Relaxed crystal structures

Nb5B4N2 (Immm), relaxed in r2SCAN:
{"group": "Immm", "cell": {"a": 3.214, "b": 3.12, "c": 23.101}, "sites": [["Nb", "2a", 0, 0, 0], ["Nb", "4j", 0.5, 0, 0.386], ["Nb", "4j", 0.5, 0, 0.1972], ["N", "4j", 0.5, 0, 0.2933], ["B", "4j", 0.5, 0, 0.0807], ["B", "4i", 0, 0, 0.4604]]}
